Relaxed structures: amorphous Fe42P22Co21B15

A learned potential made each cell by melting and quenching, and DFT then relaxed it at 0 K.

A cell of the glass, with its volume free (15 B, 21 Co, 42 Fe and 22 P atoms), relaxed in r2SCAN:
100
Lattice="10.1864 0 0 0 10.1864 0 0 0 10.1864" pbc="T T T"
Fe 7.707 5.073 0.138
Fe 4.589 9.329 0.388
B 3.177 1.204 0.504
Fe 5.769 1.534 0.52
P 5.078 5.183 0.513
Fe 0.916 7.247 0.788
Co 3.872 3.189 0.937
Fe 9.736 3.927 0.88
P 8.497 0.454 0.97
P 3.165 7.61 1.131
Fe 2.106 9.619 1.301
P 6.889 3.504 1.433
P 6.549 8.029 1.537
Fe 8.579 6.672 1.782
Co 1.803 1.878 1.927
Fe 1.631 4.535 1.913
Co 3.802 5.748 2.348
P 9.886 8.374 2.312
Fe 6.388 10.182 2.319
Fe 4.066 0.802 2.408
Fe 6.372 5.54 2.393
Fe 7.941 1.958 2.483
Co 9.917 0.322 2.72
Co 4.521 8.387 2.658
P 10.091 2.696 2.772
Fe 5.468 2.725 2.957
P 3.248 3.16 3.101
Fe 1.616 8.394 3.342
P 1.443 6.106 3.546
P 2.041 0.353 3.591
B 5.113 6.68 3.716
Co 6.922 7.771 3.662
P 8.113 5.756 3.827
P 8.106 10.07 3.971
Fe 10.043 4.491 4.075
B 4.983 9.927 4.163
Fe 7.218 3.785 4.283
Co 9.687 7.137 4.265
Fe 4.9 4.798 4.513
Co 3.264 6.981 4.548
B 4.99 8.237 4.55
Co 6.441 1.153 4.555
Fe 1.243 2.14 4.642
Co 2.428 4.397 4.602
Fe 9.004 2.01 4.741
Fe 3.816 1.35 4.789
Fe 10.185 9.573 5.026
B 8.368 8.558 5.194
P 5.495 2.817 5.565
P 1.705 8.252 5.701
Fe 7.595 6.714 5.837
Co 1.323 6.095 5.905
Fe 6.393 9.038 5.865
B 7.41 2.563 5.98
Fe 3.804 9.223 5.972
P 0.784 3.904 6.117
Fe 5.173 6.934 6.06
Fe 8.649 4.425 6.187
P 3.482 5.483 6.298
Fe 7.95 0.575 6.484
P 0.074 0.995 6.478
P 9.633 6.597 6.64
Fe 6.212 4.748 6.734
P 3.084 1.082 6.895
Co 5.347 0.858 7.018
Co 3.976 3.384 7.047
Fe 8.935 8.638 7.272
Co 1.315 9.646 7.344
Fe 8.881 2.415 7.529
Co 2.918 7.422 7.533
Fe 1.457 2.386 7.59
B 6.388 6.706 7.662
B 6.942 9.709 7.889
Co 2.192 4.906 8.056
Co 5.307 8.453 8.117
P 7.607 4.068 8.333
Co 8.257 6.242 8.252
Fe 10.024 4.427 8.447
Fe 4.648 5.819 8.373
B 7.338 8.066 8.447
Fe 0.702 6.919 8.532
B 7.114 1.094 8.637
Fe 3.329 9.627 8.622
B 5.472 0.294 8.946
Co 3.894 1.783 8.936
Fe 9.138 0.278 9.021
B 3.689 3.877 9.062
Co 5.684 3.645 9.295
B 3.907 7.569 9.37
P 0.687 9.034 9.396
P 10.111 2.239 9.474
Co 1.551 0.827 9.584
Fe 6.27 6.918 9.847
Fe 7.942 2.422 9.944
Fe 1.837 3.316 9.903
Fe 8.872 7.931 9.967
Fe 6.985 9.451 10.009
B 0.972 5.275 10.09
B 9.547 5.943 10.074
Fe 2.924 5.736 10.171

A cell of the glass, with its volume free (15 B, 21 Co, 42 Fe and 22 P atoms), relaxed in r2SCAN:
100
Lattice="10.221 0 0 0 10.221 0 0 0 10.221" pbc="T T T"
Co 6.849 3.878 0.102
B 9.732 4.681 0.118
Fe 6.102 6.355 0.243
Fe 7.127 8.56 0.229
Fe 9.248 2.372 0.276
Fe 3.584 6.336 0.38
Fe 3.226 9.43 0.414
Fe 3.285 1.732 0.506
Fe 0.822 6.124 0.666
P 4.887 8.172 0.801
Fe 9.571 8.232 0.889
B 7.087 1.916 0.968
P 1.717 8.109 0.989
Fe 5.859 0.195 1.31
P 1.224 2.327 1.341
P 4.944 4.693 1.301
Fe 0.964 0.101 1.364
B 7.732 7.09 1.532
Fe 8.467 0.215 1.744
Co 5.244 2.536 1.757
Co 0.065 3.998 1.848
Fe 2.632 4.256 1.798
P 8.152 3.555 2.009
B 2.402 6.36 2.062
P 3.731 0.231 2.374
Fe 6.831 5.358 2.421
Fe 9.163 5.98 2.521
Co 3.41 8.023 2.555
B 1.015 5.53 2.7
Fe 6.084 7.902 2.694
Co 2.386 1.822 3.04
Co 0.888 7.621 2.995
B 6.98 9.864 2.996
Fe 7.379 1.74 3.101
Fe 8.375 8.276 3.204
P 10.059 9.704 3.17
Fe 9.85 2.032 3.27
Co 4.546 4.263 3.431
Co 5.377 0.352 3.95
Co 2.62 5.912 4.023
P 5.28 6.149 3.976
P 5.713 2.661 4.238
P 2.568 3.665 4.166
Co 0.345 4.534 4.304
P 7.992 5.273 4.474
B 6.72 8.994 4.476
Fe 2.979 10.08 4.478
P 1.175 1.106 4.706
P 2.378 7.978 4.673
Fe 4.601 8.157 4.765
Co 9.468 6.902 4.874
P 8.447 1.209 5.135
Fe 0.666 9.179 5.125
Co 6.897 7.116 5.237
Co 7.592 3.197 5.319
Fe 3.771 2.066 5.472
B 4.449 10.159 5.715
Co 10.059 2.556 5.784
P 1.041 5.916 5.809
Fe 4.872 4.376 5.923
Fe 8.493 9.178 5.876
Fe 2.138 3.969 6.34
Fe 9.206 4.908 6.405
Fe 6.086 9.203 6.451
B 8.478 7.178 6.645
Fe 3.013 6.524 6.735
P 5.198 7.027 6.681
Fe 1.673 1.007 6.9
Fe 2.694 9.021 6.868
B 0.225 9.611 7.022
Fe 7.062 1.21 7.101
B 8.462 2.961 7.123
Fe 0.302 7.563 7.113
Co 4.534 0.64 7.519
P 4.582 2.867 7.639
Co 6.631 3.708 7.695
Fe 9.428 1.046 7.825
P 0.564 3.036 7.803
Fe 6.971 7.296 8.024
B 8.899 6.296 8.087
Fe 0.749 5.392 8.189
Fe 5.123 5.474 8.274
Fe 8.816 8.744 8.427
P 6.207 9.755 8.564
Co 8.834 4.195 8.713
P 2.908 5.273 8.673
Co 4.626 8.189 8.687
P 2.945 0.338 8.844
B 7.791 2.48 8.81
B 7.188 5.386 8.829
Fe 2.163 7.371 8.93
Fe 1.016 9.352 8.9
B 10.189 7.166 9.186
Fe 1.139 1.561 9.402
Fe 5.553 1.887 9.535
Co 7.618 0.686 9.628
Co 4.098 3.78 9.725
Fe 1.464 3.857 9.882
P 9.613 0.117 9.998
Co 8.556 6.274 10.067

A cell of the glass, with its volume free (15 B, 21 Co, 42 Fe and 22 P atoms), relaxed in r2SCAN:
100
Lattice="10.1854 0 0 0 10.1854 0 0 0 10.1854" pbc="T T T"
Fe 4.735 9.395 0.011
Co 2.595 0.58 0.215
Fe 3.697 7.124 0.26
Co 0.56 9.129 0.597
B 3.872 4.872 0.655
B 1.788 7.417 0.683
Fe 4.156 2.611 0.761
Co 5.822 4.449 0.825
Fe 10.15 6.622 0.842
Co 6.195 7.038 0.766
Fe 9.091 2.813 0.852
B 2.714 8.883 1.004
Fe 6.545 1.68 1.063
Fe 8.665 0.391 1.516
P 4.436 0.613 1.802
B 9.299 8.312 1.806
P 7.763 4.508 1.895
B 4.757 5.935 1.941
Co 6.261 9.578 1.94
Co 0.619 4.336 2.036
Fe 1.038 1.582 2.132
P 2.616 3.654 2.05
Fe 2.699 5.846 2.273
Co 4.28 8.072 2.295
Co 8.283 6.581 2.374
P 5.466 3.135 2.632
Co 1.612 7.932 2.633
Co 2.706 10.046 2.811
P 6.371 7.541 2.894
P 0.295 9.615 2.858
Fe 3.544 2.133 3.216
P 9.701 2.839 3.158
Fe 7.562 2.736 3.276
Co 6.232 5.081 3.334
P 0.493 6.136 3.251
Fe 8.203 8.847 3.418
P 7.153 0.623 3.553
Fe 9.466 0.854 4.143
B 1.815 1.122 4.14
Co 3.712 4.708 4.084
Fe 8.874 4.882 4.058
P 3.249 8.404 4.163
Fe 1.394 3.204 4.406
Fe 5.459 9.341 4.378
Fe 4.88 6.863 4.504
B 7.195 3.834 4.89
Fe 7.368 7.09 4.94
Fe 1.301 9.227 4.896
Fe 2.177 6.478 4.994
Fe 6.138 1.889 5.25
P 4.043 2.789 5.161
Fe 3.498 0.562 5.428
Fe 9.857 6.48 5.436
P 9.392 8.67 5.397
Fe 9.034 2.904 5.612
Fe 7.633 9.928 5.75
Fe 5.507 4.486 5.761
Co 0.833 1.28 5.947
B 3.964 5.887 6.018
B 6.222 8.422 6.124
B 0.802 3.201 6.439
Fe 2.817 4.147 6.404
Co 3.566 8.273 6.36
B 7.047 3.255 6.549
B 9.943 4.647 6.466
Fe 7.881 5.252 6.493
P 5.517 0.245 6.597
B 1.102 5.809 6.721
P 9.132 0.892 6.991
Co 5.648 6.768 6.989
Co 0.972 7.895 7
P 1.972 9.923 6.971
Fe 8.262 7.858 7.231
Fe 4.761 2.535 7.379
B 4.46 4.894 7.482
Fe 7.119 1.604 7.773
Fe 2.095 2.065 7.775
Fe 2.81 6.294 7.815
Fe 8.824 3.486 8.018
Fe 3.86 0.17 8.116
Co 1.079 4.292 8.102
Co 6.32 9.085 8.138
Fe 6.339 4.266 8.172
Fe 9.644 6.143 8.212
P 4.464 7.958 8.464
P 7.073 6.514 8.681
P 10.073 8.396 8.791
Co 8.931 0.044 8.99
Co 3.479 3.929 8.958
Fe 2.309 8.611 8.98
B 3.592 1.922 9.181
Co 4.952 5.836 9.185
P 7.188 3.028 9.73
P 10.166 4.517 9.994
P 6.993 9.983 10.034
P 0.267 1.097 10.108
Fe 8.087 5.202 10.068
Fe 1.993 5.503 10.079
Fe 1.589 2.849 10.161
Fe 8.271 7.995 10.167

A cell of the glass, with its volume free (15 B, 21 Co, 42 Fe and 22 P atoms), relaxed in r2SCAN:
100
Lattice="10.2099 0 0 0 10.2099 0 0 0 10.2099" pbc="T T T"
Fe 3.333 1.469 0.003
Co 8.572 6.234 0.051
B 6.948 2.464 0.319
P 1.337 3.546 0.316
B 5.179 5.553 0.327
P 0.453 6.32 0.494
Fe 3.21 5.149 0.724
B 8.017 8.122 0.841
P 3.487 9.391 0.885
Fe 7.083 4.492 0.982
Fe 5.766 9.433 1.021
Fe 1.951 7.772 1.159
Fe 7.774 0.792 1.322
Co 9.705 9.236 1.359
Fe 9.847 4.514 1.471
Co 6.54 6.831 1.459
Fe 0.347 1.654 1.649
P 3.869 2.99 1.651
Co 5.896 2.25 2.032
Fe 9.092 6.943 2.328
Fe 8.446 2.817 2.389
Fe 5.086 4.932 2.363
Co 1.961 3.842 2.501
Co 4.229 8.06 2.531
Fe 4.092 0.569 2.6
P 2.92 6.32 2.578
B 6.188 0.326 2.659
Fe 1.912 9.841 2.676
Fe 7.597 8.817 2.906
P 9.107 0.27 3.104
P 0.795 7.865 3.116
P 2.161 1.819 3.344
B 0.246 2.927 3.271
Fe 7.729 5.299 3.41
P 6.062 7.07 3.533
P 0.095 4.959 3.601
P 6.529 3.365 3.749
Co 4.09 2.864 3.93
Co 7.296 1.267 4.002
B 3.524 9.168 4.093
Co 5.55 9.389 4.217
Fe 0.435 1.01 4.383
Fe 1.828 6 4.422
Fe 9.056 3.398 4.723
Fe 4.024 7.064 4.789
Fe 5.574 5.122 4.856
Fe 7.98 7.487 4.925
Fe 1.736 8.749 4.939
P 4.842 1.032 5.111
Fe 1.51 3.395 5.076
P 3.386 4.643 5.104
Fe 8.762 9.992 5.47
Fe 2.573 0.993 5.61
P 7.93 5.236 5.694
Fe 6.151 2.64 5.906
Fe 10.159 5.516 5.936
B 1.43 7.103 6.028
P 6.687 9.035 6.046
B 0.646 10.008 6.08
P 8.206 1.849 6.277
Fe 4.073 9.073 6.3
Fe 9.883 8.144 6.403
Fe 0.319 1.818 6.676
B 0.604 3.82 6.921
P 5.253 6.672 6.94
Fe 2.16 5.309 6.952
Co 8.832 3.747 7.133
Co 6.407 4.862 7.159
Co 7.216 0.392 7.517
Fe 4.727 1.192 7.466
Co 1.849 8.761 7.452
Fe 2.605 3.074 7.56
Fe 8.616 6.428 7.593
B 0.632 6.738 7.563
P 4.903 3.399 7.732
B 8.356 8.758 7.713
P 2.371 0.769 7.92
Co 9.872 10.116 7.938
P 3.667 7.635 8.143
Fe 5.915 8.62 8.138
Co 6.933 2.713 8.354
Fe 4.127 5.327 8.591
Fe 0.178 4.899 8.76
P 7.962 4.576 8.94
Co 3.798 9.664 8.931
B 7.829 7.634 8.976
B 2.289 4.602 9.103
Fe 2.003 6.66 9.136
Fe 10.053 7.965 9.14
Co 0.988 1.901 9.153
Co 6.425 6.172 9.162
B 7.75 1.285 9.399
Fe 7.933 9.514 9.59
Co 5.785 0.933 9.669
Fe 1.444 9.713 9.9
P 9.615 0.68 10.016
Fe 5.131 3.432 10.043
B 6.482 7.989 10.039
Co 8.896 2.864 10.063
Co 4.466 7.47 10.181
